Relaxed structures from a DFT study of these cases:
- solid Sc(C8H16B)(C5HMe4)2 (C8H16B has SMILES [BH2-]1C2CCCC1CCC2, C5HMe4 has SMILES Cc1c(C)c(C)[cH-]c1C); molecular crystal, 4 formula units per primitive cell, an ordered model of a disordered crystal
- gaseous Sc(C8H16B)(C5HMe4)2 (C8H16B has SMILES [BH2-]1C2CCCC1CCC2, C5HMe4 has SMILES Cc1c(C)c(C)[cH-]c1C); 4 formula units per primitive cell, an ordered model of a disordered crystal

They can include metastable forms, forms that only their symmetry keeps from distorting, and reference structures, such as a clean host or a free molecule. Many lattices were held, and may come from another functional.

The crystal (ScBC26H42), relaxed in rev-vdW-DF2 with the lattice free:
{"group": "P-1", "cell": {"a": 10.926, "b": 13.663, "c": 17.19, "alpha": 104.02, "beta": 98.66, "gamma": 105.0}, "sites": [["B", "2i", 0.1381, 0.7538, 0.4116], ["B", "2i", 0.3366, 0.1941, 0.9497], ["C", "2i", 0.0126, 0.2646, 0.9783], ["C", "2i", 0.033, 0.3523, 0.0489], ["C", "2i", 0.0502, 0.3684, 0.7112], ["C", "2i", 0.0522, 0.6434, 0.8906], ["C", "2i", 0.0575, 0.8381, 0.4243], ["C", "2i", 0.066, 0.8301, 0.6202], ["C", "2i", 0.0878, 0.8421, 0.0449], ["C", "2i", 0.0898, 0.2218, 0.6011], ["C", "2i", 0.092, 0.1696, 0.1881], ["C", "2i", 0.0952, 0.8687, 0.2849], ["C", "2i", 0.0977, 0.6907, 0.3143], ["C", "2i", 0.1009, 0.2978, 0.9303], ["C", "2i", 0.1021, 0.9181, 0.3765], ["C", "2i", 0.136, 0.4391, 0.0443], ["C", "2i", 0.1379, 0.2992, 0.6887], ["C", "2i", 0.1438, 0.7711, 0.2669], ["C", "2i", 0.1475, 0.4698, 0.4249], ["C", "2i", 0.1702, 0.6641, 0.682], ["C", "2i", 0.1767, 0.5506, 0.0997], ["C", "2i", 0.1786, 0.4046, 0.9706], ["C", "2i", 0.2043, 0.8293, 0.629], ["C", "2i", 0.2147, 0.2451, 0.1819], ["C", "2i", 0.2279, 0.0643, 0.8062], ["C", "2i", 0.2491, 0.3576, 0.2024], ["C", "2i", 0.2527, 0.756, 0.6612], ["C", "2i", 0.2812, 0.5483, 0.4545], ["C", "2i", 0.284, 0.4687, 0.9399], ["C", "2i", 0.2856, 0.9804, 0.8285], ["C", "2i", 0.3095, 0.1806, 0.8522], ["C", "2i", 0.3126, 0.9057, 0.6186], ["C", "2i", 0.3146, 0.004, 0.5943], ["C", "2i", 0.324, 0.215, 0.1603], ["C", "2i", 0.3325, 0.1043, 0.1456], ["C", "2i", 0.3441, 0.005, 0.9209], ["C", "2i", 0.3441, 0.6123, 0.4093], ["C", "2i", 0.3531, 0.5151, 0.5956], ["C", "2i", 0.3695, 0.5721, 0.5317], ["C", "2i", 0.377, 0.3977, 0.1914], ["C", "2i", 0.3883, 0.3163, 0.4036], ["C", "2i", 0.3901, 0.789, 0.6724], ["C", "2i", 0.4241, 0.3092, 0.1656], ["C", "2i", 0.4273, 0.1214, 0.9658], ["C", "2i", 0.428, 0.88, 0.6447], ["C", "2i", 0.4327, 0.2481, 0.5698], ["C", "2i", 0.4368, 0.0559, 0.3534], ["C", "2i", 0.4406, 0.2184, 0.8281], ["C", "2i", 0.4409, 0.6816, 0.8471], ["C", "2i", 0.4444, 0.8451, 0.0622], ["C", "2i", 0.4531, 0.5117, 0.2068], ["C", "2i", 0.4601, 0.838, 0.1508], ["C", "2i", 0.4698, 0.6761, 0.4575], ["C", "2i", 0.4867, 0.6505, 0.5332], ["H", "2i", 0.0023, 0.2362, 0.4308], ["H", "2i", 0.0037, 0.5815, 0.8316], ["H", "2i", 0.0057, 0.1526, 0.7502], ["H", "2i", 0.0204, 0.2106, 0.2031], ["H", "2i", 0.034, 0.8241, 0.6772], ["H", "2i", 0.045, 0.1039, 0.1308], ["H", "2i", 0.0453, 0.9751, 0.3819], ["H", "2i", 0.0548, 0.904, 0.6102], ["H", "2i", 0.0566, 0.9032, 0.0842], ["H", "2i", 0.0685, 0.4315, 0.6803], ["H", "2i", 0.077, 0.8854, 0.4891], ["H", "2i", 0.08, 0.4096, 0.7783], ["H", "2i", 0.0869, 0.7198, 0.8778], ["H", "2i", 0.0895, 0.4897, 0.3764], ["H", "2i", 0.0946, 0.4673, 0.4747], ["H", "2i", 0.0981, 0.6877, 0.7149], ["H", "2i", 0.1085, 0.2481, 0.8726], ["H", "2i", 0.109, 0.8671, 0.9907], ["H", "2i", 0.1101, 0.593, 0.0794], ["H", "2i", 0.1118, 0.1322, 0.237], ["H", "2i", 0.1129, 0.2673, 0.5569], ["H", "2i", 0.1141, 0.5976, 0.627], ["H", "2i", 0.1157, 0.7317, 0.1997], ["H", "2i", 0.1159, 0.6914, 0.4568], ["H", "2i", 0.1308, 0.0522, 0.8213], ["H", "2i", 0.1401, 0.6252, 0.9158], ["H", "2i", 0.1452, 0.6286, 0.2976], ["H", "2i", 0.1464, 0.1649, 0.5943], ["H", "2i", 0.1479, 0.2546, 0.7334], ["H", "2i", 0.1503, 0.3883, 0.3987], ["H", "2i", 0.1523, 0.9294, 0.2607], ["H", "2i", 0.1737, 0.5544, 0.1642], ["H", "2i", 0.181, 0.8416, 0.08], ["H", "2i", 0.1878, 0.4054, 0.2234], ["H", "2i", 0.2041, 0.9657, 0.4074], ["H", "2i", 0.2089, 0.9025, 0.8074], ["H", "2i", 0.2098, 0.0502, 0.7386], ["H", "2i", 0.2165, 0.0093, 0.5751], ["H", "2i", 0.229, 0.6329, 0.7213], ["H", "2i", 0.2298, 0.1608, 0.9726], ["H", "2i", 0.2378, 0.3513, 0.6957], ["H", "2i", 0.2468, 0.5169, 0.9049], ["H", "2i", 0.2504, 0.4726, 0.5906], ["H", "2i", 0.2518, 0.7986, 0.2836], ["H", "2i", 0.2527, 0.2308, 0.8339], ["H", "2i", 0.2618, 0.8015, 0.436], ["H", "2i", 0.2629, 0.9858, 0.952], ["H", "2i", 0.2757, 0.596, 0.099], ["H", "2i", 0.2803, 0.0519, 0.0835], ["H", "2i", 0.2897, 0.0675, 0.1898], ["H", "2i", 0.3025, 0.6141, 0.3482], ["H", "2i", 0.3131, 0.2524, 0.414], ["H", "2i", 0.3237, 0.4166, 0.8983], ["H", "2i", 0.3513, 0.3848, 0.4076], ["H", "2i", 0.3595, 0.9691, 0.7931], ["H", "2i", 0.3637, 0.0095, 0.5433], ["H", "2i", 0.3646, 0.7957, 0.1598], ["H", "2i", 0.3654, 0.5242, 0.9905], ["H", "2i", 0.3661, 0.0989, 0.3439], ["H", "2i", 0.3671, 0.2866, 0.5991], ["H", "2i", 0.3685, 0.0748, 0.6468], ["H", "2i", 0.3703, 0.1793, 0.5184], ["H", "2i", 0.3716, 0.6064, 0.8056], ["H", "2i", 0.3832, 0.2921, 0.9931], ["H", "2i", 0.3846, 0.7659, 0.02], ["H", "2i", 0.3871, 0.8994, 0.0543], ["H", "2i", 0.3936, 0.5693, 0.6586], ["H", "2i", 0.3959, 0.5647, 0.2263], ["H", "2i", 0.398, 0.29, 0.3396], ["H", "2i", 0.4009, 0.9502, 0.929], ["H", "2i", 0.404, 0.9805, 0.3031], ["H", "2i", 0.4064, 0.456, 0.5882], ["H", "2i", 0.4082, 0.7473, 0.8346], ["H", "2i", 0.4242, 0.2129, 0.7616], ["H", "2i", 0.4307, 0.034, 0.4108], ["H", "2i", 0.433, 0.6823, 0.9103], ["H", "2i", 0.4342, 0.1035, 0.1537], ["H", "2i", 0.4554, 0.1268, 0.0314], ["H", "2i", 0.4554, 0.7505, 0.6975], ["H", "2i", 0.4576, 0.4642, 0.7443], ["H", "2i", 0.482, 0.2185, 0.6157], ["H", "2i", 0.4842, 0.3042, 0.8614], ["H", "2i", 0.4852, 0.5276, 0.1519], ["H", "2i", 0.4888, 0.9181, 0.1945], ["Sc", "2i", 0.2356, 0.2959, 0.0554], ["Sc", "2i", 0.3033, 0.7316, 0.5249]]}

A free molecule (1 B, 26 C, 42 H and 1 Sc atoms), relaxed in rev-vdW-DF2:
70
pbc="F F F"
H -0.968 2.747 -3.958
H 0.757 2.334 -3.903
H -0.038 3.082 -2.493
H -1.309 -3.253 -3.244
H -0.31 -3.319 -1.788
H 0.444 -2.992 -3.368
H 3.721 3.08 -0.573
H 2.168 3.115 0.288
H 2.21 3.16 -1.492
H 3.528 -2.602 1.151
H 1.907 -3.007 0.563
H 2.094 -1.955 1.983
H -3.02 2.286 -2.322
H -2.133 2.464 -0.796
H -3.442 1.278 -0.922
H -3.352 -2.11 -1.93
H -3.532 -0.903 -0.639
H -2.411 -2.258 -0.434
H 4.351 0.917 -3.145
H 2.842 1.816 -3.364
H 2.963 0.125 -3.906
H 4.11 -2.428 -2.147
H 2.721 -2.063 -3.187
H 2.517 -3.095 -1.754
H -2.281 -0.574 4.663
H -2.272 -2.268 4.214
H -1.555 2.902 4.023
H -2.028 1.316 4.598
H -3.826 -0.79 2.824
H -2.716 -1.823 1.912
H -0.139 -2.132 3.142
H 0.027 -1.276 4.683
H -2.126 2.423 1.755
H -3.464 1.801 2.731
H 0.373 1.331 4.621
H 0.471 2.114 3.036
H -2.823 0.326 0.853
H 1.181 -0.164 2.825
H 0.897 -0.381 -3.881
H 2.344 0.732 1.54
H -0.217 1.044 0.738
H -0.402 -0.974 0.746
C -0.167 2.35 -3.309
C -0.439 -2.788 -2.748
C 2.68 2.715 -0.601
C 2.513 -2.194 0.996
C -2.601 1.726 -1.468
C -2.804 -1.533 -1.164
C 3.25 0.827 -3.109
C 3.028 -2.201 -2.139
C -1.98 -1.263 3.86
C -1.55 1.831 3.752
C -2.756 -0.936 2.574
C -0.453 -1.218 3.686
C -2.397 1.633 2.482
C -0.093 1.355 3.616
C -2.22 0.27 1.772
C 0.092 -0.002 2.901
C 0.054 -0.259 -3.202
C 2.494 0.378 0.523
C -0.523 0.98 -2.811
C -0.656 -1.314 -2.572
C 2.636 1.215 -0.618
C 2.556 -0.982 0.112
C -1.633 0.688 -1.955
C -1.717 -0.729 -1.812
C 2.82 0.37 -1.75
C 2.748 -0.988 -1.304
B -0.649 0.068 1.467
Sc 0.501 -0.024 -0.823

A free molecule (1 B, 26 C, 42 H and 1 Sc atoms), relaxed in rev-vdW-DF2:
70
pbc="F F F"
H -2.319 -2.387 2.142
H -1.477 -3.849 2.672
H -2.295 -3.832 1.098
H 3.3 -3.318 -0.995
H 2.714 -1.893 -1.859
H 1.96 -3.479 -2.15
H -4.763 -0.656 -0.828
H -3.798 0.226 0.373
H -3.841 -1.555 0.388
H 1.032 0.517 -3.403
H 0.078 1.931 -2.907
H -0.338 1.045 -4.393
H 0.236 -2.175 3.867
H -0.484 -0.674 3.254
H 1.269 -0.785 3.471
H 3.78 -1.906 1.217
H 2.994 -0.592 2.118
H 3.276 -0.426 0.377
H -1.974 -3.974 -2.134
H -3.51 -3.241 -2.618
H -3.145 -3.454 -0.899
H -0.769 -2.235 -4.656
H -0.164 -3.26 -3.342
H 0.758 -1.828 -3.853
H 1.919 4.706 1.193
H 3.182 4.227 0.076
H -1.166 4.113 2.969
H 0.333 4.671 2.253
H 3.11 2.9 2.257
H 3.146 1.943 0.77
H 1.668 3.111 -1.399
H 0.912 4.66 -0.999
H -0.42 1.853 3.152
H 0.93 2.853 3.707
H -1.271 4.631 0.466
H -1.914 3.058 0.961
H 1.613 0.929 2.309
H -0.679 2.791 -1.074
H -0.32 -3.914 -0.773
H -2.115 1.48 -1.332
H -0.65 0.76 0.83
H 0.991 0.741 -0.36
C -1.693 -3.224 1.787
C 2.386 -2.829 -1.374
C -3.812 -0.67 -0.266
C 0.011 0.929 -3.352
C 0.383 -1.347 3.151
C 2.987 -1.139 1.166
C -2.699 -3.191 -1.869
C -0.257 -2.216 -3.676
C 2.236 3.885 0.533
C -0.367 3.822 2.264
C 2.509 2.623 1.368
C 1.19 3.676 -0.574
C 0.349 2.572 2.806
C -0.976 3.64 0.862
C 1.252 1.832 1.792
C -0.078 2.898 -0.153
C 0.141 -3.21 -0.084
C -1.925 0.459 -1.655
C -0.418 -2.763 1.144
C 1.409 -2.596 -0.259
C -2.637 -0.685 -1.2
C -0.923 0.047 -2.575
C 0.533 -1.889 1.76
C 1.664 -1.79 0.894
C -2.093 -1.821 -1.864
C -1.018 -1.374 -2.697
B 0.366 1.484 0.491
Sc -0.309 -0.836 -0.369
